Relaxed structures from a DFT study of these cases:
- B on Si's site with added H near the interface of SiO2 on Si(001)
- B on Si's site near the interface of SiO2 on Si(001)

They can include metastable forms and reference structures, such as a clean host or a free molecule. Learned potentials proposed many of the starting structures, and made any amorphous part.

A periodic cell (BH7O86Si165, charge -1, net moment 1 μB), relaxed in r2SCAN:
259
Lattice="12.1738 0 0 0 12.1738 0 -0.3008 0.1299 29.8115" pbc="T T T"
O 0.971 8.33 0.001
O 5.98 6.076 0.101
Si 9.365 11.255 0.115
O 3.816 1.397 0.208
Si 2.467 8.953 0.406
Si 2.267 0.928 0.543
O 10.426 10.098 0.482
Si 4.491 5.557 0.64
Si 11.732 7.682 0.637
Si 7.121 10.571 0.635
Si 5.295 1.928 0.7
Si 11.914 3.915 0.734
Si 7.467 6.621 0.677
Si 9.566 3.291 0.897
O 9.882 0.318 1.005
Si 2.33 10.987 1.683
Si 3.525 7.345 1.826
Si 6.12 0.087 1.928
Si 7.213 8.594 1.938
Si 10.915 9.438 1.929
Si 1.121 2.44 1.951
Si 8.42 4.971 2.04
Si 12.107 5.873 1.988
Si 4.828 3.742 2.073
Si 9.667 1.401 2.221
Si 5.333 8.014 3.245
Si 0.522 10.422 3.17
Si 4.18 11.567 3.151
Si 2.925 3.148 3.318
Si 1.771 6.647 3.264
Si 9.048 9.1 3.339
Si 7.811 0.696 3.438
Si 6.649 4.29 3.417
Si 10.254 5.561 3.394
Si 11.586 1.79 3.453
Si 3.551 1.229 4.567
Si 1.132 8.555 4.55
Si 4.757 9.81 4.633
Si 10.879 3.685 4.704
Si 2.37 4.924 4.728
Si 6 6.185 4.65
Si 8.448 10.97 4.679
Si -0.042 12.118 4.727
Si 7.211 2.488 4.796
Si 9.658 7.349 4.769
Si 1.786 0.62 6.023
Si 5.337 1.843 6.028
Si 4.207 5.537 6.047
Si 11.529 7.978 6.028
Si 2.937 9.162 5.981
Si 6.598 10.374 6.018
Si 9.065 3.082 6.095
Si 0.526 4.314 6.055
Si 7.807 6.741 6.071
Si 10.268 11.57 6.057
Si 9.681 1.244 7.417
Si 1.151 2.464 7.378
Si 4.782 3.685 7.391
Si 8.427 4.912 7.436
Si -0.068 6.142 7.403
Si 3.571 7.36 7.39
Si 7.205 8.564 7.419
Si 10.884 9.767 7.423
Si 2.364 10.976 7.384
Si 5.989 12.201 7.385
Si 7.827 0.644 8.74
Si 2.964 3.091 8.75
Si 11.507 1.883 8.768
Si 6.591 4.286 8.784
Si 10.275 5.53 8.765
Si 1.757 6.734 8.761
Si 5.391 7.94 8.785
Si 9.046 9.151 8.774
Si 0.536 10.408 8.759
Si 4.178 11.577 8.756
Si -0.063 0.066 10.126
Si 3.574 1.256 10.096
Si 7.243 2.464 10.122
Si 10.928 3.723 10.145
Si 2.38 4.905 10.129
Si 9.636 7.317 10.141
Si 1.121 8.565 10.094
Si 4.779 9.767 10.128
Si 8.438 11 10.106
Si 5.961 6.099 10.177
Si 1.76 0.681 11.489
Si 5.406 1.845 11.457
Si 9.077 3.11 11.47
Si 0.586 4.357 11.53
Si 7.817 6.678 11.515
Si 11.479 7.929 11.457
Si 2.949 9.121 11.454
Si 6.613 10.385 11.466
Si 10.262 11.635 11.457
Si 4.128 5.533 11.584
Si 9.694 1.306 12.827
Si 7.145 8.525 12.802
Si 10.828 9.775 12.76
Si 2.33 10.962 12.753
Si 6.01 12.212 12.834
Si 1.21 2.514 12.895
Si 4.827 3.642 12.856
Si 8.494 4.874 12.924
Si 0.115 6.236 12.886
Si 3.329 7.336 12.947
B 1.638 6.934 14.042
Si 8.976 9.183 14.107
Si 0.503 10.332 14.085
Si 4.164 11.477 14.12
Si 7.85 0.733 14.172
Si 11.519 1.92 14.207
Si 10.435 5.548 14.157
Si 5.295 7.926 14.153
Si 3.11 2.909 14.295
Si 6.617 4.217 14.278
H 1.986 5.958 14.782
Si 1.118 8.425 15.349
Si 9.736 7.398 15.419
Si 8.391 11.044 15.445
Si -0.083 12.171 15.408
Si 5.997 6.149 15.483
Si 3.618 1.004 15.619
Si 10.971 3.742 15.618
Si 4.797 9.733 15.56
Si 7.183 2.386 15.755
Si 2.72 4.511 15.897
Si 7.966 6.589 16.642
Si 2.808 9.254 16.734
Si 10.328 11.397 16.708
Si 11.364 8.423 16.776
Si 6.457 10.909 16.78
Si 1.788 12.2 16.81
Si 8.937 3.563 16.879
Si 5.556 1.032 16.996
Si 0.727 4.209 16.988
O 8.332 5.069 17.14
Si 4.478 5.457 17.126
O 10.859 9.922 17.178
O 2.255 10.701 17.273
O 0.525 5.696 17.63
H 5.208 4.412 17.91
O 7.835 7.604 17.92
H 10.076 12.228 17.918
O 3.052 8.313 18.083
O 1.331 0.659 18.245
O 6.91 10.154 18.187
O 0.86 3.226 18.298
O 11.458 7.805 18.297
O 9.289 3.11 18.422
Si 4.16 7.26 18.639
Si 11.801 6.327 18.808
Si 7.024 8.665 18.816
O 10.453 5.462 18.994
O 5.52 8.096 18.973
Si 1.563 2.008 19.084
Si 4.594 1.352 19.186
O 3.175 2.192 19.245
Si 9.731 4.149 19.591
O 4.321 12.025 19.798
O 3.726 6.713 20.139
O 5.601 2.141 20.193
O 0.474 6.363 20.169
O 7.823 8.794 20.219
O 8.455 4.649 20.433
O 0.8 1.865 20.512
O 10.797 3.394 20.515
H 2.138 10.989 20.591
O 6.099 5.73 20.786
Si 3.468 11.386 21.043
O 7.988 1.453 21.06
H 2.437 7.969 21.125
O 8.711 11.13 21.138
O 10.577 0.852 21.157
Si 11.546 2.159 21.205
Si 4.725 6.352 21.38
Si 6.548 2.033 21.496
Si 7.303 4.928 21.505
Si 8.121 9.679 21.536
Si 9.092 0.43 21.651
Si 0.568 6.942 21.664
O 4.223 10.098 21.673
O 1.764 8.016 21.813
O 6.752 3.521 22.098
O 11.35 7.657 22.053
O 3.352 0.343 22.202
O 5.075 7.692 22.206
O 4.033 5.231 22.315
O 6.732 9.811 22.343
O 9.203 9.013 22.516
O 5.865 1.085 22.635
O 0.773 5.66 22.635
Si 5.239 9.253 22.589
O 11.78 2.618 22.743
O 7.798 5.837 22.757
Si 4.338 1.133 23.201
O 3.893 2.681 23.173
O 9.98 4.557 23.204
Si 10.409 8.228 23.218
O 9.003 0.54 23.27
Si 3.887 4.23 23.576
Si 11.007 3.495 23.859
Si 8.969 5.643 23.855
O 9.766 7.023 24.102
Si 1.078 5.3 24.171
O 11.291 9.15 24.226
O 4.97 9.424 24.189
O 2.469 4.513 24.285
O 11.281 0.225 24.463
Si 9.833 0.931 24.591
O 4.244 0.447 24.675
O -0.08 4.309 24.74
O 5.052 4.503 24.678
O 10.094 2.516 24.764
O 1.131 6.664 25.022
O 1.689 11.994 24.954
O 4.802 7.045 25.13
O 8.393 5.112 25.262
Si 5.428 8.501 25.444
O 7.056 8.492 25.597
Si 0.213 12.155 25.603
Si 3.082 12.273 25.749
Si 11.176 9.376 25.834
O 9.049 0.44 25.894
Si 4.948 5.611 25.854
O 9.582 9.425 26.092
O -0.246 10.748 26.303
Si 1.115 7.372 26.471
O 2.257 8.519 26.493
O 0.311 1.316 26.561
O 11.86 8.131 26.636
Si 8.066 9.261 26.615
O 2.906 1.391 26.721
Si 7.754 5.072 26.738
O 6.284 5.741 26.744
O 3.304 11.001 26.717
O 3.679 5.242 26.765
O 7.447 10.747 26.815
O 4.813 8.97 26.873
O 7.461 3.548 27.178
Si 3.318 9.476 27.248
Si 8.27 12.09 27.185
Si 1.556 1.924 27.453
O 1.751 3.545 27.611
O 1.385 6.203 27.582
O 7.265 1.033 27.761
Si 2.479 5.003 27.81
O 8.734 5.873 27.756
O 8.165 8.465 28.015
Si 7.285 2.517 28.403
O 9.32 11.724 28.357
Si 8.739 7.15 28.791
O 3.015 9.384 28.837
O 1.274 1.207 28.88
H -0.161 4.286 29.136
O 5.89 2.618 29.237
H 6.037 10.485 29.201
O 8.561 2.801 29.347
O 3.162 5.158 29.272
O 10.268 7.428 29.32

A periodic cell (BH7O86Si165), relaxed in r2SCAN:
259
Lattice="12.1738 0 0 0 12.1738 0 -0.3008 0.1299 29.8115" pbc="T T T"
O 0.976 8.325 0.005
O 5.982 6.069 0.106
Si 9.367 11.25 0.111
O 3.821 1.386 0.219
Si 2.471 8.948 0.406
Si 2.27 0.922 0.545
O 10.425 10.089 0.483
Si 4.493 5.551 0.64
Si 11.736 7.676 0.636
Si 7.123 10.565 0.632
Si 5.3 1.918 0.705
Si 11.916 3.907 0.739
Si 7.47 6.616 0.676
Si 9.567 3.282 0.898
O 9.883 0.306 1.013
Si 2.332 10.979 1.687
Si 3.526 7.338 1.829
Si 6.122 0.076 1.932
Si 7.212 8.587 1.938
Si 10.914 9.431 1.927
Si 1.121 2.43 1.956
Si 8.419 4.962 2.041
Si 12.107 5.867 1.989
Si 4.828 3.734 2.075
Si 9.667 1.392 2.223
Si 5.333 8.006 3.248
Si 0.521 10.414 3.17
Si 4.182 11.556 3.157
Si 2.926 3.137 3.322
Si 1.771 6.638 3.265
Si 9.047 9.091 3.339
Si 7.812 0.685 3.443
Si 6.648 4.281 3.42
Si 10.252 5.552 3.394
Si 11.585 1.779 3.457
Si 3.55 1.216 4.572
Si 1.129 8.545 4.551
Si 4.759 9.798 4.642
Si 10.876 3.676 4.704
Si 2.367 4.914 4.73
Si 5.996 6.176 4.652
Si 8.446 10.958 4.682
Si -0.045 12.105 4.731
Si 7.207 2.476 4.799
Si 9.654 7.34 4.769
Si 1.783 0.604 6.027
Si 5.334 1.825 6.035
Si 4.204 5.525 6.048
Si 11.524 7.967 6.028
Si 2.934 9.15 5.983
Si 6.602 10.361 6.029
Si 9.063 3.072 6.093
Si 0.521 4.304 6.056
Si 7.802 6.734 6.073
Si 10.265 11.555 6.059
Si 9.67 1.228 7.412
Si 1.141 2.45 7.376
Si 4.778 3.672 7.391
Si 8.424 4.903 7.432
Si -0.073 6.132 7.404
Si 3.567 7.348 7.392
Si 7.211 8.552 7.434
Si 10.879 9.75 7.429
Si 2.358 10.959 7.391
Si 5.982 12.183 7.399
Si 7.821 0.635 8.746
Si 2.956 3.073 8.743
Si 11.495 1.86 8.759
Si 6.591 4.274 8.778
Si 10.268 5.522 8.764
Si 1.752 6.721 8.764
Si 5.386 7.934 8.785
Si 9.054 9.133 8.799
Si 0.529 10.386 8.766
Si 4.166 11.553 8.772
Si -0.081 0.046 10.122
Si 3.559 1.241 10.097
Si 7.234 2.458 10.127
Si 10.901 3.699 10.126
Si 2.373 4.887 10.122
Si 1.117 8.546 10.108
Si 8.425 10.991 10.113
Si 5.974 6.095 10.161
Si 9.656 7.295 10.175
Si 4.763 9.74 10.155
Si 1.741 0.652 11.482
Si 5.388 1.845 11.451
Si 9.065 3.108 11.48
Si 0.573 4.281 11.494
Si 7.812 6.678 11.525
Si 11.515 7.883 11.507
Si 2.929 9.084 11.493
Si 6.598 10.386 11.476
Si 10.25 11.62 11.462
Si 4.147 5.503 11.551
Si 9.678 1.296 12.831
Si 7.142 8.534 12.809
Si 10.798 9.742 12.763
Si 2.33 10.953 12.766
Si 5.982 12.222 12.832
Si 1.189 2.472 12.893
Si 4.814 3.641 12.852
Si 8.481 4.881 12.938
Si 0.133 6.11 12.904
Si 3.379 7.273 12.961
B 1.818 6.465 14.051
Si 8.959 9.188 14.134
Si 0.461 10.364 14.059
Si 4.122 11.569 14.143
Si 7.816 0.753 14.159
Si 11.492 1.912 14.224
Si 10.426 5.527 14.191
Si 5.302 7.949 14.17
Si 3.042 3.043 14.282
Si 6.59 4.237 14.285
H 1.236 7.327 14.977
Si 2.428 5.026 15.426
Si 9.719 7.398 15.446
Si 8.35 11.072 15.433
Si -0.123 12.158 15.443
Si 5.964 6.165 15.508
Si 4.771 9.788 15.548
Si 3.581 1.133 15.632
Si 10.923 3.722 15.657
Si 0.971 8.747 15.677
Si 7.146 2.396 15.75
Si 7.937 6.586 16.662
Si 10.234 11.47 16.743
Si 1.768 0.142 16.809
Si 6.431 10.933 16.786
Si 8.883 3.551 16.896
Si 0.705 4.393 16.875
Si 4.21 5.606 16.947
Si 2.864 9.401 16.865
Si 5.532 1.056 17.002
Si 11.154 8.506 16.962
O 8.278 5.059 17.147
O 10.626 9.992 17.348
O 2.319 10.864 17.352
H 4.592 4.338 17.64
O 0.404 5.846 17.567
H 9.988 0.226 17.877
O 7.87 7.634 17.914
O 1.144 3.436 18.136
O 1.243 0.835 18.185
O 3.075 8.464 18.201
O 6.875 10.159 18.18
O 9.217 3.095 18.437
O 11.304 7.859 18.45
Si 4.134 7.297 18.643
Si 11.709 6.349 18.834
Si 7.029 8.673 18.815
O 10.385 5.447 18.948
O 5.544 8.049 18.942
Si 1.603 2.163 19.02
Si 4.617 1.356 19.205
O 3.211 2.204 19.245
Si 9.66 4.156 19.59
O 4.336 12.029 19.802
O 3.714 6.714 20.125
O 5.638 2.141 20.192
O 0.417 6.308 20.168
O 7.824 8.818 20.211
O 0.787 2.063 20.417
O 8.398 4.679 20.422
O 10.737 3.437 20.517
H 2.139 11.021 20.586
O 6.064 5.726 20.797
O 10.612 0.883 21.123
O 8.019 1.477 21.07
H 2.406 7.955 21.072
O 8.734 11.149 21.115
Si 3.47 11.403 21.05
Si 11.542 2.223 21.176
Si 4.701 6.364 21.388
Si 6.57 2.034 21.509
Si 7.271 4.939 21.525
Si 8.128 9.706 21.53
Si 9.131 0.446 21.637
Si 0.541 6.929 21.653
O 1.716 8.032 21.74
O 4.216 10.112 21.679
O 6.747 3.523 22.118
O 11.323 7.636 22.05
O 3.357 0.366 22.202
O 5.064 7.713 22.189
O 3.999 5.255 22.327
O 6.731 9.835 22.322
O 9.204 9.033 22.509
O 5.879 1.078 22.633
O 0.792 5.667 22.634
Si 5.243 9.27 22.588
O 11.786 2.658 22.716
O 7.776 5.851 22.766
Si 4.352 1.143 23.206
O 3.917 2.693 23.163
O 9.967 4.574 23.198
Si 10.398 8.232 23.218
O 9.045 0.532 23.253
Si 3.882 4.238 23.581
Si 11.002 3.514 23.847
Si 8.954 5.653 23.86
O 9.742 7.039 24.105
Si 1.082 5.304 24.174
O 11.294 9.146 24.218
O 4.987 9.434 24.188
O 2.459 4.492 24.292
O 11.309 0.239 24.456
Si 9.857 0.932 24.584
O 4.257 0.458 24.678
O 10.101 2.521 24.745
O -0.092 4.329 24.734
O 5.051 4.517 24.674
O 1.151 6.668 25.021
O 1.708 11.996 24.958
O 4.806 7.055 25.126
O 8.387 5.11 25.264
Si 5.438 8.508 25.446
O 7.066 8.492 25.597
Si 0.231 12.157 25.602
Si 11.185 9.376 25.828
Si 3.098 12.279 25.756
O 9.07 0.438 25.884
Si 4.949 5.623 25.855
O 9.592 9.425 26.091
O -0.236 10.749 26.293
Si 1.126 7.376 26.472
O 2.266 8.524 26.498
O 0.323 1.315 26.564
O 11.87 8.133 26.63
Si 8.077 9.262 26.614
O 2.92 1.396 26.729
Si 7.75 5.075 26.742
O 6.283 5.75 26.747
O 3.32 11.007 26.724
O 3.679 5.252 26.763
O 7.46 10.75 26.81
O 4.824 8.974 26.876
O 7.456 3.555 27.187
Si 8.285 12.093 27.176
Si 3.329 9.48 27.252
Si 1.566 1.927 27.456
O 1.756 3.548 27.614
O 1.388 6.207 27.585
O 7.278 1.036 27.748
Si 2.481 5.006 27.809
O 8.736 5.875 27.756
O 8.173 8.47 28.018
Si 7.289 2.513 28.403
O 9.328 11.726 28.357
Si 8.742 7.151 28.79
O 3.023 9.383 28.842
O 1.28 1.21 28.884
H -0.156 4.275 29.141
O 5.898 2.602 29.245
H 6.033 10.478 29.202
O 8.566 2.794 29.347
O 3.165 5.156 29.273
O 10.273 7.422 29.322

A periodic cell (BH7O86Si165), relaxed in r2SCAN:
259
Lattice="12.1738 0 0 0 12.1738 0 -0.3008 0.1299 29.8115" pbc="T T T"
O 0.976 8.325 0.003
O 5.984 6.071 0.105
Si 9.37 11.249 0.115
O 3.822 1.391 0.213
Si 2.472 8.947 0.404
Si 2.272 0.923 0.543
O 10.43 10.089 0.483
Si 4.496 5.551 0.64
Si 11.737 7.676 0.636
Si 7.126 10.566 0.635
Si 5.301 1.923 0.7
Si 11.919 3.91 0.734
Si 7.472 6.617 0.677
Si 9.57 3.284 0.895
O 9.889 0.307 1.012
Si 2.336 10.981 1.683
Si 3.53 7.34 1.826
Si 6.126 0.082 1.928
Si 7.217 8.589 1.938
Si 10.919 9.432 1.928
Si 1.126 2.435 1.952
Si 8.425 4.965 2.04
Si 12.112 5.868 1.988
Si 4.834 3.737 2.073
Si 9.673 1.395 2.22
Si 5.338 8.01 3.245
Si 0.527 10.418 3.167
Si 4.186 11.562 3.151
Si 2.93 3.143 3.318
Si 1.776 6.642 3.263
Si 9.053 9.096 3.339
Si 7.816 0.691 3.439
Si 6.654 4.285 3.417
Si 10.258 5.556 3.392
Si 11.591 1.786 3.454
Si 1.137 8.551 4.548
Si 3.557 1.224 4.566
Si 6.005 6.181 4.649
Si 4.765 9.805 4.634
Si 10.884 3.682 4.703
Si 2.376 4.92 4.727
Si 8.454 10.966 4.679
Si -0.037 12.113 4.726
Si 7.216 2.483 4.796
Si 9.663 7.345 4.767
Si 1.791 0.615 6.021
Si 5.341 1.835 6.028
Si 4.212 5.533 6.045
Si 11.534 7.975 6.026
Si 2.942 9.159 5.978
Si 6.607 10.369 6.021
Si 9.071 3.08 6.092
Si 0.531 4.311 6.053
Si 7.812 6.739 6.07
Si 10.274 11.567 6.055
Si 9.685 1.241 7.412
Si 1.155 2.46 7.374
Si 4.788 3.681 7.387
Si 8.434 4.91 7.432
Si -0.062 6.14 7.4
Si 3.577 7.358 7.386
Si 7.216 8.56 7.424
Si 10.888 9.762 7.422
Si 2.368 10.971 7.383
Si 5.993 12.194 7.388
Si 7.833 0.641 8.737
Si 2.969 3.085 8.743
Si 11.512 1.878 8.762
Si 6.598 4.283 8.778
Si 10.282 5.528 8.761
Si 1.764 6.732 8.758
Si 5.397 7.939 8.782
Si 9.058 9.147 8.783
Si 0.539 10.403 8.757
Si 4.179 11.569 8.759
Si -0.065 0.061 10.12
Si 3.577 1.252 10.092
Si 7.249 2.462 10.116
Si 10.928 3.718 10.137
Si 2.388 4.902 10.119
Si 1.128 8.562 10.094
Si 4.785 9.76 10.135
Si 8.442 11.001 10.107
Si 5.974 6.099 10.167
Si 9.653 7.308 10.151
Si 5.41 1.845 11.448
Si 1.759 0.674 11.478
Si 9.081 3.107 11.467
Si 0.594 4.342 11.514
Si 7.823 6.681 11.514
Si 11.497 7.932 11.473
Si 2.944 9.126 11.462
Si 6.616 10.395 11.468
Si 10.265 11.635 11.458
Si 4.141 5.525 11.566
Si 9.692 1.304 12.828
Si 4.842 3.645 12.847
Si 7.159 8.537 12.794
Si 10.829 9.775 12.767
Si 2.335 10.97 12.762
Si 6.011 12.224 12.84
Si 1.195 2.499 12.882
Si 8.495 4.874 12.915
Si 0.114 6.2 12.893
Si 3.372 7.329 12.941
B 1.652 6.955 14.034
Si 8.979 9.188 14.115
Si 0.509 10.323 14.082
Si 4.155 11.525 14.132
Si 7.851 0.74 14.179
Si 11.515 1.911 14.211
Si 10.425 5.543 14.164
Si 5.314 7.96 14.151
Si 3.095 2.933 14.26
Si 6.624 4.221 14.277
H 2.033 5.875 14.843
Si 9.732 7.396 15.423
Si 1.124 8.424 15.387
Si -0.083 12.163 15.415
Si 6.005 6.164 15.463
Si 8.389 11.05 15.453
Si 10.934 3.732 15.623
Si 4.795 9.765 15.563
Si 3.607 1.048 15.656
Si 2.614 4.662 15.749
Si 7.179 2.392 15.764
Si 7.96 6.598 16.651
Si 10.322 11.403 16.716
Si 11.346 8.42 16.791
Si 2.822 9.271 16.753
Si 6.458 10.92 16.791
Si 1.776 12.213 16.823
Si 8.915 3.571 16.902
Si 5.563 1.042 17.011
Si 0.671 4.248 16.969
Si 4.404 5.544 17.042
O 8.311 5.078 17.155
O 10.857 9.925 17.172
O 2.256 10.715 17.271
H 4.922 4.323 17.732
O 0.508 5.713 17.653
O 7.834 7.629 17.909
H 10.081 12.234 17.926
O 3.046 8.347 18.11
O 0.975 3.226 18.202
O 6.896 10.166 18.198
O 1.315 0.653 18.264
O 11.451 7.826 18.315
O 9.293 3.131 18.436
Si 4.145 7.274 18.655
Si 11.8 6.356 18.848
Si 7.019 8.674 18.823
O 10.457 5.486 19.029
O 5.517 8.092 18.96
Si 1.585 2.013 19.075
Si 4.617 1.341 19.206
O 3.196 2.174 19.242
Si 9.724 4.17 19.615
O 4.34 12.009 19.802
O 3.731 6.65 20.104
O 5.617 2.135 20.207
O 0.506 6.427 20.184
O 7.826 8.792 20.216
O 8.442 4.66 20.441
O 0.801 1.921 20.488
O 10.8 3.411 20.518
H 2.144 11.005 20.589
O 6.079 5.707 20.799
O 10.589 0.858 21.142
O 8 1.446 21.062
O 8.727 11.123 21.127
Si 3.48 11.387 21.051
Si 11.546 2.173 21.207
Si 4.697 6.338 21.378
H 2.085 8.58 21.38
Si 6.564 2.025 21.515
Si 7.292 4.928 21.524
Si 8.117 9.682 21.536
Si 9.108 0.423 21.646
Si 0.576 6.937 21.71
O 4.182 10.071 21.679
O 11.347 7.675 22.033
O 1.845 7.893 22.005
O 6.766 3.511 22.117
O 3.365 0.344 22.202
O 5.077 7.684 22.18
O 4.007 5.225 22.324
O 6.71 9.827 22.308
O 9.186 9.007 22.524
O 5.876 1.074 22.644
Si 5.232 9.238 22.581
O 11.779 2.617 22.745
O 0.739 5.638 22.654
O 7.793 5.841 22.767
Si 4.349 1.13 23.213
O 3.902 2.674 23.171
O 9.971 4.545 23.204
Si 10.405 8.229 23.215
O 9.019 0.519 23.262
Si 3.876 4.222 23.583
Si 10.996 3.485 23.867
Si 8.97 5.639 23.86
O 9.78 7.014 24.093
Si 1.065 5.278 24.191
O 11.29 9.149 24.22
O 4.977 9.411 24.18
O 2.452 4.483 24.289
O 11.29 0.222 24.462
Si 9.836 0.914 24.591
O 4.249 0.438 24.68
O 5.042 4.495 24.682
O 10.081 2.501 24.761
O -0.096 4.293 24.758
O 1.13 6.644 25.033
O 1.695 11.989 24.955
O 4.808 7.036 25.123
O 8.397 5.112 25.267
Si 5.433 8.492 25.441
O 7.06 8.485 25.594
Si 0.219 12.15 25.606
Si 11.177 9.371 25.832
Si 3.085 12.267 25.755
O 9.05 0.418 25.888
Si 4.947 5.607 25.857
O 9.583 9.42 26.088
O -0.243 10.742 26.301
Si 1.114 7.364 26.478
O 2.257 8.511 26.494
O 0.315 1.31 26.564
O 11.86 8.126 26.632
Si 8.069 9.253 26.615
O 2.911 1.387 26.724
Si 7.754 5.066 26.742
O 6.282 5.732 26.747
O 3.305 10.994 26.721
O 3.674 5.248 26.765
O 7.447 10.736 26.823
O 4.816 8.963 26.867
O 7.465 3.541 27.178
Si 3.321 9.467 27.247
Si 8.272 12.08 27.186
Si 1.56 1.921 27.455
O 1.754 3.542 27.614
O 1.383 6.201 27.594
O 7.27 1.026 27.76
Si 2.478 5.001 27.814
O 8.735 5.862 27.763
O 8.17 8.456 28.015
Si 7.289 2.509 28.402
O 9.325 11.719 28.358
Si 8.743 7.143 28.792
O 3.022 9.373 28.838
O 1.278 1.205 28.883
H -0.154 4.281 29.137
O 5.897 2.61 29.24
H 6.037 10.479 29.204
O 8.565 2.793 29.347
O 3.166 5.151 29.276
O 10.273 7.42 29.322
